Relaxed point defects in GaIn4Te5 (Cm)

Each is one defect in a periodic cell, named by the atoms that it adds and removes. Nearby atoms may have rearranged, and its site needn't be the most stable one. Unless it was free, the lattice is the bulk crystal's, which may come from another functional.

In in place of one Te atom (Ga6In25Te29, charge -3), relaxed in r2SCAN+rVV10:
60
Lattice="-2.4926 4.2603 8.8232 -2.4926 -8.5206 8.8232 15.9895 2.1301 8.7698" pbc="T T T"
In 6.075 -0.004 5.523
In 2.506 -2.141 5.574
Ga -1.227 -0.032 5.649
In 2.54 2.12 5.595
Ga -1.247 -4.247 5.679
Te -0.115 -2.142 6.887
Te -0.098 2.087 6.922
Te 7.357 2.097 7.128
Te 3.668 -0.025 7.156
Te 1.13 -4.214 10.367
Te 1.11 -0.046 10.445
Te 4.892 -2.11 10.463
Te 8.639 -0.001 10.451
Te 4.9 2.131 10.498
Te 12.42 2.142 10.556
Te -2.663 -6.368 10.849
Te -2.674 2.104 10.768
Te -2.66 -2.15 10.867
In 3.054 4.263 11.506
In 0.214 -6.768 11.582
In 0.168 2.517 11.587
In 3.588 -4.29 11.777
In 7.361 -2.139 11.83
In 3.575 0.026 11.819
In 0.013 -2.167 11.923
In 11.099 -0.003 11.851
In 7.333 2.116 11.869
Ga 14.729 2.111 11.953
In 7.351 -6.404 14.638
Ga -3.736 -4.296 14.564
In 3.573 -4.284 14.577
In 11.125 -4.266 14.644
In 7.396 -2.15 14.614
In 3.61 -0.008 14.608
In 11.14 -0.013 14.62
In 7.372 2.109 14.65
In 0.022 -2.181 14.693
In 11.129 4.234 14.654
Te -2.638 -2.129 15.786
Te 12.486 -2.137 15.93
Te 12.507 2.103 15.912
Te 8.647 -4.276 16.042
Te 4.915 -2.158 15.964
Te 8.67 -0.025 16.033
Te 4.873 2.153 15.955
Te 8.65 4.247 16.044
Te 1.177 -4.313 16.144
Te 1.169 0.009 16.052
In -1.515 -4.273 18.242
Te 6.127 -4.264 19.305
Te 2.403 -2.142 19.263
Te 6.126 -0.016 19.265
Te 9.94 -2.121 19.44
Te 9.938 2.112 19.384
In 8.586 -4.266 20.71
In 4.808 -2.133 20.68
In 8.566 0.011 20.699
Ga 12.218 2.162 20.811
Ga 12.223 -2.158 20.87
Te 9.98 -2.142 24.768

In in place of one Te atom (Ga6In25Te29, charge +2, atomic moments summing to 0.6 μB), relaxed in r2SCAN+rVV10:
60
Lattice="-2.4926 4.2603 8.8232 -2.4926 -8.5206 8.8232 15.9895 2.1301 8.7698" pbc="T T T"
Ga -1.315 -4.193 5.599
Ga -1.37 -0.116 5.596
In 2.542 2.037 5.84
In 2.514 -2.064 5.981
In 6.045 -0.01 6.012
Te -0.162 2.083 6.744
Te -0.164 -2.15 6.898
Te 7.416 2.141 7.212
Te 3.642 0.015 7.51
Te 1.127 -4.449 10.439
Te 8.563 0.025 10.424
Te 4.851 -2.124 10.487
Te 1.123 0.179 10.481
Te 12.461 2.125 10.466
Te 4.713 2.269 10.585
Te -2.648 -2.136 10.673
Te -2.462 -6.495 10.8
Te -2.494 2.173 10.794
In -0.036 -2.158 11.753
In 7.376 -2.129 11.848
In 11.078 0.016 11.785
In 7.321 2.173 11.842
In 0.253 -6.839 11.886
In 3.579 -4.244 11.873
In 3.609 0.012 11.892
Ga 14.717 2.112 11.892
In 0.114 2.404 12.009
In 3.291 4.316 12.032
Ga -3.805 -4.299 14.349
In 11.129 -4.282 14.532
In 0.046 -2.115 14.521
In 7.405 -6.406 14.611
In 7.397 -2.146 14.636
In 11.077 -0.011 14.559
In 7.39 2.128 14.63
In 11.112 4.246 14.561
In 3.672 -4.242 14.668
In 3.658 -0.023 14.673
Te -2.623 -2.159 15.54
Te 12.472 -2.144 15.839
Te 12.445 2.107 15.876
Te 8.694 -4.287 15.989
Te 8.65 -0.008 16.023
Te 8.671 4.254 16.01
Te 1.109 -4.252 16.066
Te 4.925 -2.138 16.068
Te 1.17 -0.039 16.08
Te 4.92 2.107 16.051
In -1.86 -4.284 17.728
Te 6.121 -4.264 19.233
Te 10.001 -2.179 19.248
Te 6.12 0 19.248
Te 9.985 2.161 19.302
Te 2.252 -2.198 19.386
In 8.622 -4.266 20.608
In 4.858 -2.148 20.643
In 8.664 -0.029 20.577
Ga 12.277 -2.179 20.657
Ga 12.267 2.123 20.711
Te 10.016 -2.146 24.659

In in place of one Te atom (Ga6In25Te29, charge -2, atomic moments summing to 0.6 μB), loosely relaxed in r2SCAN+rVV10:
60
Lattice="-2.4926 4.2603 8.8232 -2.4926 -8.5206 8.8232 15.9895 2.1301 8.7698" pbc="T T T"
In 6.098 0.021 5.524
Ga -1.259 -0.054 5.641
Ga -1.249 -4.267 5.695
In 2.512 -2.075 5.658
In 2.53 2.081 5.697
Te -0.113 -2.15 6.889
Te -0.123 2.065 6.918
Te 7.374 2.105 7.139
Te 3.724 -0.023 7.227
Te 1.109 -4.366 10.421
Te 4.863 -2.09 10.447
Te 8.621 0 10.444
Te 1.086 0.08 10.461
Te 12.39 2.137 10.542
Te 4.886 2.177 10.498
Te -2.654 -6.401 10.84
Te -2.671 -2.166 10.82
Te -2.718 2.092 10.767
In 3.141 4.37 11.491
In 0.134 -6.906 11.734
In -0.006 2.587 11.689
In 3.61 -4.279 11.772
In -0.001 -2.169 11.841
In 7.345 -2.138 11.822
In 3.58 0.056 11.818
In 11.082 -0.009 11.851
In 7.344 2.133 11.86
Ga 14.677 2.106 11.942
Ga -3.749 -4.312 14.546
In 7.372 -6.404 14.647
In 3.645 -4.276 14.563
In 11.128 -4.271 14.642
In 0.018 -2.167 14.613
In 7.401 -2.146 14.609
In 3.634 0.001 14.602
In 11.132 -0.019 14.622
In 7.385 2.111 14.642
In 11.123 4.234 14.656
Te -2.611 -2.17 15.772
Te 12.491 -2.143 15.933
Te 12.497 2.097 15.917
Te 4.877 2.169 15.939
Te 8.656 -4.268 16.041
Te 4.921 -2.143 15.972
Te 1.155 0.016 16.002
Te 8.666 -0.027 16.034
Te 1.208 -4.288 16.067
Te 8.651 4.243 16.053
In -1.458 -4.332 18.189
Te 2.46 -2.088 19.23
Te 6.135 -4.258 19.286
Te 6.136 -0.007 19.265
Te 9.949 -2.134 19.425
Te 9.943 2.112 19.387
In 8.582 -4.264 20.711
In 4.854 -2.132 20.687
In 8.581 0.001 20.696
Ga 12.228 -2.17 20.849
Ga 12.215 2.116 20.819
Te 9.986 -2.146 24.768

Ga in place of one Te atom (Ga7In24Te29, charge +1, atomic moments summing to 1.1 μB), relaxed in r2SCAN+rVV10:
60
Lattice="-2.4926 4.2603 8.8232 -2.4926 -8.5206 8.8232 15.9895 2.1301 8.7698" pbc="T T T"
Ga -0.151 2.127 5.338
Ga -1.283 -4.266 5.636
Ga -1.392 -0.148 5.646
In 2.461 -2.121 5.808
In 6.087 -0.005 5.795
In 2.53 2.112 5.875
Te -0.162 -2.154 6.922
Te 7.381 2.126 7.154
Te 3.66 -0.033 7.307
Te 1.171 -4.202 10.287
Te 1.151 4.226 10.315
Te 1.122 0.032 10.402
Te 8.609 -0.007 10.42
Te 12.375 2.136 10.427
Te 4.892 -2.113 10.466
Te 4.9 2.131 10.467
Te -2.651 -2.089 10.688
Te -2.651 2.084 10.697
Te -2.594 -6.396 11.372
In 3.594 -4.233 11.828
In -0.028 -2.139 11.83
In 3.601 0.011 11.839
In 11.071 0.014 11.821
In 3.596 4.246 11.828
In 0.342 -6.361 11.904
In 7.376 -2.13 11.852
Ga 14.537 1.913 11.927
In 7.386 2.122 11.85
In -0.038 2.166 11.868
Ga -3.873 -4.139 14.468
In 7.389 -6.398 14.623
In 3.583 -4.265 14.62
In 11.087 -4.278 14.579
In -0.031 -2.166 14.601
In 7.383 -2.138 14.635
In 3.624 0 14.621
In 11.105 0.012 14.598
In 7.388 2.117 14.63
In 11.126 4.26 14.607
Te -2.65 -2.123 15.732
Te 12.468 -2.149 15.855
Te 8.649 -4.271 16.029
Te 4.888 -2.138 15.994
Te 1.15 -0.021 16.032
Te 8.656 -0.009 16.032
Te 4.896 2.132 15.996
Te 12.458 2.139 15.956
Te 8.66 4.251 16.014
Te 1.156 -4.248 16.123
Te 6.104 0.009 19.227
Te 6.121 -4.258 19.256
Te 2.379 -2.122 19.303
Te 9.877 -2.138 19.259
Te 9.935 2.134 19.358
In 8.565 -0.01 20.628
In 8.592 -4.266 20.654
In 4.884 -2.122 20.666
Ga 12.056 -1.927 20.743
Ga 12.219 2.124 20.754
Te 9.97 -2.13 24.764

Ga in place of one Te atom (Ga7In24Te29, charge -3), loosely relaxed in r2SCAN+rVV10:
60
Lattice="-2.4926 4.2603 8.8232 -2.4926 -8.5206 8.8232 15.9895 2.1301 8.7698" pbc="T T T"
In 2.5 -2.12 5.499
In 6.049 0.007 5.487
In 2.518 2.138 5.565
Ga -1.256 -4.252 5.706
Ga -1.246 0 5.664
Te -0.108 -2.123 6.865
Te -0.098 2.097 6.936
Te 3.645 -0.016 7.12
Te 7.326 2.095 7.121
Te 1.112 -4.209 10.379
Te 1.095 -0.049 10.433
Te 4.869 -2.117 10.475
Te 8.624 0.001 10.453
Te 4.887 2.124 10.476
Te 12.415 2.153 10.566
Te -2.678 -6.358 10.844
Te -2.695 2.11 10.784
Te -2.671 -2.139 10.871
In 0.203 -6.771 11.545
In 0.171 2.539 11.496
In 3.048 4.265 11.461
In 3.556 -4.28 11.817
In 7.341 -2.133 11.836
In 3.556 0.029 11.817
In -0.004 -2.16 11.941
In 11.085 0.008 11.854
In 7.315 2.123 11.86
Ga 14.725 2.129 11.967
In 7.326 -6.39 14.638
Ga -3.74 -4.291 14.582
In 3.512 -4.273 14.62
In 11.111 -4.256 14.648
In 7.368 -2.143 14.622
In 3.581 0.003 14.606
In 11.122 -0.001 14.623
In 7.344 2.116 14.641
In -0.014 -2.172 14.715
In 11.108 4.246 14.654
Te -2.66 -2.13 15.824
Te 12.468 -2.124 15.939
Te 12.486 2.117 15.92
Te 4.843 2.171 15.941
Te 8.631 -4.269 16.044
Te 4.884 -2.143 15.976
Te 1.133 0.043 16.033
Te 8.648 -0.013 16.031
Te 8.624 4.255 16.036
Te 1.111 -4.313 16.174
Ga -1.476 -4.227 18.418
Te 6.107 -4.254 19.297
Te 2.38 -2.115 19.27
Te 6.116 -0.004 19.268
Te 9.936 -2.119 19.449
Te 9.933 2.12 19.401
In 8.565 -4.259 20.708
In 4.794 -2.124 20.678
In 8.557 0.014 20.702
Ga 12.212 2.161 20.837
Ga 12.222 -2.147 20.884
Te 9.964 -2.135 24.771

Ga in place of one Te atom (Ga7In24Te29, charge -2, atomic moments summing to 0.6 μB), loosely relaxed in r2SCAN+rVV10:
60
Lattice="-2.4926 4.2603 8.8232 -2.4926 -8.5206 8.8232 15.9895 2.1301 8.7698" pbc="T T T"
In 6.066 0.04 5.492
In 2.488 -2.057 5.568
In 2.503 2.108 5.643
Ga -1.259 -4.283 5.732
Ga -1.276 -0.023 5.677
Te -0.106 -2.143 6.874
Te -0.114 2.079 6.937
Te 7.34 2.11 7.12
Te 3.69 -0.019 7.168
Ga 1.096 4.166 9.572
Te 1.101 -4.339 10.404
Te 4.855 -2.077 10.446
Te 1.071 0.049 10.427
Te 8.61 0.006 10.448
Te 4.856 2.194 10.473
Te 12.384 2.148 10.562
Te -2.657 -6.411 10.845
Te -2.688 -2.168 10.831
Te -2.771 2.09 10.782
In 3.142 4.412 11.46
In -0.031 2.566 11.579
In 0.17 -6.893 11.675
In 3.581 -4.244 11.792
In 7.329 -2.125 11.835
In 3.556 0.07 11.799
In 7.316 2.142 11.843
In -0.017 -2.17 11.856
In 11.068 0.004 11.868
Ga 14.667 2.119 11.976
In 7.352 -6.389 14.648
Ga -3.748 -4.309 14.571
In 3.586 -4.254 14.588
In -0.012 -2.166 14.629
In 7.376 -2.137 14.622
In 3.599 0.021 14.583
In 11.114 -0.009 14.637
In 7.366 2.124 14.626
In 11.113 -4.265 14.662
In 11.102 4.247 14.662
Te -2.621 -2.176 15.815
Te 12.47 2.112 15.936
Te 4.85 2.194 15.907
Te 4.886 -2.115 15.972
Te 12.47 -2.133 15.954
Te 8.641 -0.007 16.037
Te 1.116 0.053 15.965
Te 1.155 -4.292 16.086
Te 8.635 -4.262 16.053
Te 8.627 4.253 16.052
Te 2.439 -2.043 19.231
Te 6.115 -4.244 19.283
Te 6.127 0.011 19.271
Te 9.945 -2.132 19.447
Te 9.93 2.116 19.419
In 8.561 -4.257 20.717
In 4.84 -2.116 20.687
In 8.566 0.001 20.716
Ga 12.232 -2.179 20.871
Ga 12.204 2.1 20.854
Te 9.972 -2.144 24.778

Te in place of one In atom (Ga6In23Te31, charge -1), relaxed in r2SCAN+rVV10:
60
Lattice="-2.4926 4.2603 8.8232 -2.4926 -8.5206 8.8232 15.9895 2.1301 8.7698" pbc="T T T"
Ga -1.314 -4.288 5.659
In 2.481 -2.161 5.732
In 6.114 -0.049 5.671
Ga -1.244 -0.034 5.821
In 2.497 2.131 5.798
Te -0.099 -2.207 6.922
Te -0.128 2.16 6.914
Te 7.45 2.069 6.993
Te 3.681 -0.037 7.174
Te 1.044 0.017 10.311
Te 4.795 2.08 10.341
Te 1.073 4.299 10.338
Te 1.085 -4.234 10.363
Te 4.862 -2.127 10.452
Te 8.667 0.01 10.491
Te -2.692 -6.408 10.841
Te -2.66 -2.132 10.821
Te -2.796 2.203 10.82
Te 12.327 2.281 10.839
In 3.52 0.022 11.745
In 7.366 2.254 11.689
In 3.581 4.23 11.716
In 3.537 -4.233 11.827
In 7.373 -2.143 11.822
In -0.094 2.161 11.786
In -0.04 -6.361 11.858
In -0.04 -2.099 11.853
In 11.095 -0.041 11.966
Ga 14.703 2.193 12.138
Te 10.549 3.688 12.449
In 7.468 -6.437 14.428
Ga -3.796 -4.28 14.416
In 11.115 -4.325 14.477
In 3.616 0.014 14.522
In 7.408 2.165 14.483
In 3.615 -4.257 14.604
In 7.4 -2.151 14.596
In 0.025 -2.142 14.609
In 11.154 -0.036 14.737
In 11.259 4.083 15.071
Te -2.627 -2.16 15.66
Te 8.665 -4.324 15.93
Te 12.466 -2.255 15.922
Te 4.882 -2.094 15.935
Te 4.912 2.124 15.907
Te 1.188 0.007 16.032
Te 8.608 0.033 15.977
Te 1.182 -4.267 16.087
Te 8.6 4.265 16.053
Te 12.619 1.942 16.214
Te 5.66 -4.284 18.715
Te 9.995 -2.123 19.134
Te 6.13 0.018 19.208
Te 2.313 -2.071 19.275
Te 9.919 2.148 19.359
In 4.931 -2.251 20.453
In 8.66 -0.154 20.52
Ga 12.054 -2.124 20.713
Ga 12.165 2.119 20.79
Te 10.017 -2.103 24.771

Te in place of one In atom (Ga6In23Te31, charge -3), relaxed in r2SCAN+rVV10:
60
Lattice="-2.4926 4.2603 8.8232 -2.4926 -8.5206 8.8232 15.9895 2.1301 8.7698" pbc="T T T"
Ga -1.302 0.01 5.505
Ga -1.252 -4.294 5.626
In 2.491 -1.984 5.726
In 5.981 -0.098 5.786
In 2.596 2.128 6.232
Te -0.177 -2.097 6.772
Te -0.184 2.089 6.838
Te 7.307 2.127 7.055
Te 3.676 -0.129 7.529
Te 1.339 -3.835 9.736
Te 1.302 3.828 9.791
Te 8.616 -0.014 10.424
Te 4.902 -2.19 10.523
Te 12.358 2.137 10.512
Te -2.709 -6.377 10.627
Te 1.001 0.021 10.578
Te 4.841 2.245 10.559
Te -2.71 -2.154 10.758
Te -2.697 2.144 10.769
In 0.01 -2.392 11.686
In 3.604 0.009 11.72
In 3.176 -4.365 11.755
In 11.056 0.02 11.847
In 7.307 2.098 11.823
Ga 14.701 2.249 11.821
In -0.007 2.406 11.77
In 7.336 -2.114 11.856
In 3.057 4.508 11.862
Te 0.748 -6.364 12.452
Ga -3.749 -4.277 14.396
In 3.552 -4.195 14.503
In 0.021 -2.295 14.463
In 3.669 -0.023 14.496
In 7.428 -2.121 14.634
In 11.135 -0.01 14.613
In 7.4 2.103 14.607
In 11.102 4.263 14.598
In 7.366 -6.399 14.656
In 11.113 -4.259 14.654
Te -2.602 -2.168 15.653
Te 1.145 -0.029 15.809
Te 12.507 -2.132 15.914
Te 12.493 2.139 15.862
Te 4.926 -2.129 15.965
Te 4.915 2.077 15.982
Te 8.646 4.242 16.038
Te 8.644 -4.27 16.068
Te 8.688 0.002 16.061
Te 1.291 -4.125 16.24
Te 6.076 -4.254 19.271
Te 6.101 -0.006 19.293
Te 2.326 -2.118 19.411
Te 9.879 -2.095 19.388
Te 9.911 2.14 19.386
In 8.55 -4.249 20.652
Ga 12.231 -2.235 20.699
In 4.827 -2.13 20.706
In 8.555 0.018 20.708
Ga 12.219 2.129 20.766
Te 10.008 -2.147 24.7

Te in place of one In atom (Ga6In23Te31, charge -5), relaxed in r2SCAN+rVV10:
60
Lattice="-2.4926 4.2603 8.8232 -2.4926 -8.5206 8.8232 15.9895 2.1301 8.7698" pbc="T T T"
Ga -1.244 0.009 5.476
Ga -1.205 -4.315 5.63
In 2.568 -1.983 5.678
In 6.079 -0.065 5.771
In 2.667 2.153 6.305
Te -0.106 -2.094 6.719
Te -0.14 2.071 6.859
Te 7.457 2.03 7.086
Te 3.755 -0.169 7.511
Te 1.251 -3.836 9.696
Te 1.39 3.842 9.78
Te 8.714 0.22 10.301
Te 4.966 2.128 10.54
Te 12.379 2.138 10.524
Te -2.756 -6.361 10.55
Te 1.051 0.014 10.562
Te 4.933 -2.303 10.654
Te -2.706 -2.155 10.765
Te -2.669 2.138 10.772
In 0.013 -2.372 11.673
In 3.657 -0.065 11.728
In 0.044 2.42 11.726
In 2.792 -4.781 11.79
In 7.476 -1.845 11.773
In 11.071 0.017 11.837
In 7.452 2.277 11.849
Ga 14.715 2.261 11.794
In 3.304 4.276 11.799
Te 0.614 -6.625 12.483
In 6.395 -4.869 12.474
In 7.609 -6.589 14.438
Ga -3.721 -4.312 14.396
In 3.89 -4.31 14.361
In 0.115 -2.335 14.451
In 3.727 -0.034 14.493
In 7.463 -2.293 14.553
In 11.128 -0.046 14.612
In 7.5 2.044 14.638
In 11.12 4.19 14.585
In 11.049 -4.282 14.72
Te -2.534 -2.205 15.624
Te 1.181 -0.037 15.776
Te 12.567 2.084 15.834
Te 12.555 -2.152 15.896
Te 4.966 -2.147 15.925
Te 4.961 2.064 15.959
Te 8.71 -0.101 16.068
Te 8.649 -4.316 16.177
Te 1.493 -4.137 16.151
Te 8.773 4.096 16.158
Te 6.079 0.125 19.298
Te 5.988 -3.998 19.435
Te 2.317 -2.158 19.414
Te 9.919 2.092 19.444
Te 9.856 -2.085 19.475
In 8.448 -4.263 20.637
Ga 12.224 -2.243 20.702
In 8.448 0.004 20.774
Ga 12.231 2.123 20.776
Te 10.033 -2.182 24.673

Te in place of one In atom (Ga6In23Te31, charge -2, atomic moments summing to 0.6 μB), relaxed in r2SCAN+rVV10:
60
Lattice="-2.4926 4.2603 8.8232 -2.4926 -8.5206 8.8232 15.9895 2.1301 8.7698" pbc="T T T"
Ga -1.301 0.002 5.533
Ga -1.295 -4.278 5.619
In 2.474 -2.069 5.755
In 6.008 -0.072 5.8
In 2.527 2.071 6.09
Te -0.18 -2.117 6.805
Te -0.197 2.105 6.855
Te 7.316 2.132 7.077
Te 3.668 -0.129 7.454
Te 1.296 -3.921 9.899
Te 1.15 4.046 10.04
Te 1.059 0.032 10.442
Te 8.614 -0.004 10.427
Te 4.938 -2.122 10.482
Te 12.373 2.125 10.511
Te 4.858 2.206 10.516
Te -2.714 -6.384 10.623
Te -2.71 -2.144 10.747
Te -2.705 2.136 10.767
In 3.375 -4.243 11.749
In -0.013 -2.279 11.702
In 3.589 0.013 11.754
In 11.064 0.017 11.85
In 7.336 2.118 11.828
Ga 14.706 2.248 11.84
In -0.041 2.262 11.805
In 3.297 4.393 11.849
In 7.368 -2.112 11.872
Te 0.78 -6.359 12.303
Ga -3.78 -4.278 14.383
In 3.539 -4.222 14.53
In -0.004 -2.236 14.479
In 3.635 -0.023 14.532
In 7.412 -2.133 14.648
In 11.124 -0.015 14.616
In 7.399 2.11 14.611
In 11.107 4.26 14.596
In 7.374 -6.397 14.652
In 11.108 -4.261 14.651
Te -2.631 -2.155 15.623
Te 12.487 -2.135 15.925
Te 1.147 -0.046 15.903
Te 12.488 2.133 15.867
Te 4.898 -2.138 15.965
Te 4.908 2.082 15.975
Te 8.646 4.245 16.033
Te 8.64 -4.274 16.071
Te 8.667 0.001 16.053
Te 1.206 -4.186 16.167
Te 6.097 -4.25 19.264
Te 6.105 0.001 19.286
Te 2.353 -2.104 19.369
Te 9.88 -2.096 19.367
Te 9.897 2.137 19.369
In 8.576 -4.256 20.65
Ga 12.223 -2.237 20.686
In 4.852 -2.128 20.698
In 8.561 0.011 20.704
Ga 12.191 2.128 20.756
Te 10 -2.147 24.706

Te in place of one Ga atom (Ga5In24Te31, charge -1), relaxed in r2SCAN+rVV10:
60
Lattice="-2.4926 4.2603 8.8232 -2.4926 -8.5206 8.8232 15.9895 2.1301 8.7698" pbc="T T T"
Ga -1.29 -4.222 5.741
In 2.454 -2.134 5.78
Ga -1.302 -0.058 5.766
In 6.149 -0.024 5.764
In 2.461 2.097 5.786
Te -0.13 -2.144 7.012
Te -0.109 2.044 7.013
Te 7.426 2.119 7.113
Te 3.7 -0.023 7.216
Te 1.049 -4.246 10.406
Te 8.586 -0.012 10.439
Te 1.224 0.066 10.383
Te 4.929 2.126 10.424
Te 1.201 4.241 10.386
Te 4.873 -2.132 10.495
Te 12.413 2.068 10.603
Te -2.626 -6.871 10.7
Te -2.568 -1.604 10.653
Te -2.697 2.151 10.764
In -0.082 -6.437 11.845
In 3.542 -4.268 11.813
In -0.057 -2.04 11.837
In 3.639 0.04 11.843
In -0.051 2.145 11.827
In 7.4 2.163 11.818
In 3.643 4.236 11.809
In 7.353 -2.116 11.909
In 11.012 -0.02 11.898
Te -3.015 -4.249 12.045
Ga 14.645 1.997 12.085
In 11.14 4.284 14.428
In 7.43 -6.413 14.549
In 11.167 -4.296 14.473
Ga -3.59 -4.281 14.615
In 3.61 -4.272 14.596
In -0.014 -2.109 14.6
In 3.655 0.016 14.623
In 7.441 2.147 14.591
In 7.415 -2.135 14.693
In 11.062 -0.033 14.66
Te -2.591 -2.071 15.807
Te 12.446 -2.174 15.927
Te 12.39 2.158 15.876
Te 1.151 -4.27 16.035
Te 8.723 -4.323 15.966
Te 4.885 -2.149 15.999
Te 4.949 2.14 15.989
Te 8.727 4.279 15.964
Te 1.191 0.016 16.057
Te 8.606 0.04 16.085
Te 9.688 -2.126 18.901
Te 6.111 -4.274 19.173
Te 2.374 -2.116 19.266
Te 6.094 0.068 19.274
Te 9.937 2.173 19.42
In 8.655 -4.132 20.48
In 8.677 -0.132 20.517
In 4.904 -2.136 20.596
Ga 12.182 2.266 20.88
Te 10.035 -2.161 24.62

Te in place of one Ga atom (Ga5In24Te31, charge -3), loosely relaxed in r2SCAN+rVV10:
60
Lattice="-2.4926 4.2603 8.8232 -2.4926 -8.5206 8.8232 15.9895 2.1301 8.7698" pbc="T T T"
Ga -1.196 -4.455 5.58
Ga -1.239 0.104 5.611
In 2.46 -2.128 5.731
In 6.111 -0.024 5.758
In 2.266 2.094 5.871
Te -0.199 -2.17 6.746
Te 7.402 2.11 7.14
Te 3.661 -0.008 7.216
Te -0.171 1.936 7.357
Te -2.411 -1.575 10.029
Te -2.539 -6.915 10.134
Te 8.559 -0.019 10.399
Te 4.879 2.129 10.443
Te 4.849 -2.133 10.536
Te 1.186 -0.024 10.517
Te 1.003 -4.183 10.598
Te 12.429 2.077 10.556
Te 1.061 4.428 10.56
Te -2.737 2.123 10.884
In 11.052 -0.061 11.769
In -0.042 2.167 11.786
In 7.363 2.152 11.797
In 3.535 4.241 11.802
In 3.514 -4.259 11.885
In -0.473 -2.136 11.919
In 7.346 -2.122 11.892
In 3.595 0.041 11.882
Ga 14.801 2.244 11.88
In -0.663 -6.078 11.974
Te -3.069 -4.081 12.641
In 11.131 4.324 14.304
In 11.185 -4.381 14.437
In 7.391 -6.426 14.55
In 11.061 -0.076 14.512
In 7.429 2.127 14.569
In 3.57 -4.268 14.656
In 7.398 -2.14 14.675
In -0.174 -2.039 14.671
In 3.633 0.022 14.655
Ga -3.563 -4.28 15.094
Te 12.373 2.157 15.639
Te 12.471 -2.201 15.743
Te 8.71 -4.33 15.923
Te 8.734 4.259 15.906
Te 1.077 -4.243 16.018
Te 4.886 -2.144 16.026
Te 8.641 0.024 16.029
Te 4.953 2.15 15.998
Te 1.176 0.057 16.094
Te -2.585 -1.985 16.167
Te 9.823 -2.145 18.879
Te 6.059 -4.27 19.153
Te 2.324 -2.104 19.296
Te 6.09 0.042 19.285
Te 9.971 2.082 19.371
In 8.652 -4.127 20.372
In 8.716 -0.198 20.484
In 4.851 -2.144 20.598
Ga 12.364 1.934 20.661
Te 9.893 -2.229 24.74

Te in place of one Ga atom (Ga5In24Te31, charge -5), loosely relaxed in r2SCAN+rVV10:
60
Lattice="-2.4926 4.2603 8.8232 -2.4926 -8.5206 8.8232 15.9895 2.1301 8.7698" pbc="T T T"
Ga -1.239 -0.008 5.628
In 2.395 -2.312 5.724
In 6.079 -0.082 5.784
In 2.409 2.113 5.862
Te -0.211 -2.191 6.686
Te 7.433 2.04 7.119
Te -0.183 2.054 7.099
Te 3.626 -0.126 7.178
Te -2.506 -1.673 9.905
Te 1.279 0.189 10.26
Te 8.554 -0.021 10.403
Te 1.129 4.503 10.441
Te 4.872 2.075 10.531
Te -2.726 -6.4 10.63
Te 4.813 -2.148 10.557
Te 12.399 2.062 10.641
Te 0.863 -3.88 10.68
Te -2.585 2.344 10.726
In 7.362 -2.197 11.816
In 11.038 -0.14 11.798
In 7.355 2.112 11.848
In 0.058 2.222 11.797
In 3.575 4.266 11.825
In -0.263 -6.165 11.895
In 3.36 -4.215 11.891
In 3.515 -0.01 11.919
Ga 14.781 2.285 11.941
In -0.629 -1.338 12.029
Ga -3.444 -0.705 13.964
In 11.168 4.363 14.423
In 7.385 -6.505 14.475
In 11.17 -4.439 14.499
In 11.14 -0.181 14.542
In -0.062 -2.464 14.633
In 7.357 -2.126 14.596
In 7.454 2.077 14.61
In 3.521 -4.348 14.683
In 3.498 -0.058 14.701
Ga -3.794 -4.122 15.195
Te 12.7 -2.306 15.538
Te 12.367 2.123 15.678
Te 8.644 -4.352 15.837
Te 8.711 4.238 15.945
Te 4.874 -2.19 16.006
Te 8.678 -0.042 16.027
Te 4.931 2.066 15.978
Te 1.077 -0.088 16.125
Te -2.513 -2.035 16.238
Te 1.249 -4.517 16.354
Te 9.537 -2.266 18.634
Te 6.046 -4.326 19.204
Te 9.885 2.06 19.239
Te 2.289 -2.055 19.321
Te 6.296 0.027 19.406
Ga 12.382 2.167 20.341
In 8.626 -4.116 20.462
In 4.878 -2.086 20.528
In 9.459 -0.395 20.67
Te 12.251 -1.238 21.508
Te 9.763 -2.208 25.022

Te in place of one Ga atom (Ga5In24Te31, charge -2, atomic moments summing to 0.6 μB), relaxed in r2SCAN+rVV10:
60
Lattice="-2.4926 4.2603 8.8232 -2.4926 -8.5206 8.8232 15.9895 2.1301 8.7698" pbc="T T T"
Ga -1.25 -4.362 5.616
Ga -1.266 0.045 5.669
In 2.44 -2.14 5.753
In 6.099 -0.012 5.766
In 2.299 2.1 5.804
Te -0.19 -2.168 6.841
Te 7.396 2.12 7.127
Te 3.645 -0.01 7.2
Te -0.148 1.963 7.253
Te -2.529 -1.708 10.271
Te -2.633 -6.723 10.395
Te 1.204 0.025 10.432
Te 8.575 -0.008 10.409
Te 4.886 2.14 10.433
Te 1.131 4.317 10.432
Te 1.049 -4.22 10.497
Te 4.863 -2.124 10.483
Te 12.42 2.095 10.598
Te -2.715 2.144 10.821
In 3.55 -4.249 11.839
In -0.25 -2.057 11.816
In 11.037 -0.032 11.828
In -0.053 2.152 11.808
In 7.375 2.162 11.797
In 3.583 4.256 11.81
In -0.302 -6.336 11.857
In 7.346 -2.113 11.884
In 3.616 0.033 11.859
Ga 14.754 2.186 11.952
Te -3.195 -4.206 12.522
In 11.136 4.33 14.399
In 7.396 -6.424 14.546
In 11.173 -4.366 14.467
In 3.588 -4.264 14.614
In -0.173 -2.108 14.588
In 3.622 0.008 14.635
In 11.044 -0.036 14.575
In 7.412 2.133 14.569
In 7.391 -2.132 14.668
Ga -3.674 -4.294 15.001
Te 12.384 2.163 15.749
Te 12.449 -2.179 15.79
Te 8.695 -4.322 15.928
Te 8.705 4.259 15.932
Te 1.088 -4.26 15.977
Te 4.875 -2.145 16.013
Te -2.617 -2.011 16.033
Te 1.146 -0.002 16.035
Te 8.606 0.036 16.048
Te 4.921 2.145 15.979
Te 9.736 -2.13 18.859
Te 6.102 -4.268 19.173
Te 2.349 -2.109 19.271
Te 6.104 0.052 19.288
Te 9.952 2.129 19.392
In 8.668 -4.098 20.455
In 8.716 -0.174 20.507
In 4.876 -2.141 20.595
Ga 12.302 2.049 20.719
Te 9.87 -2.191 24.824
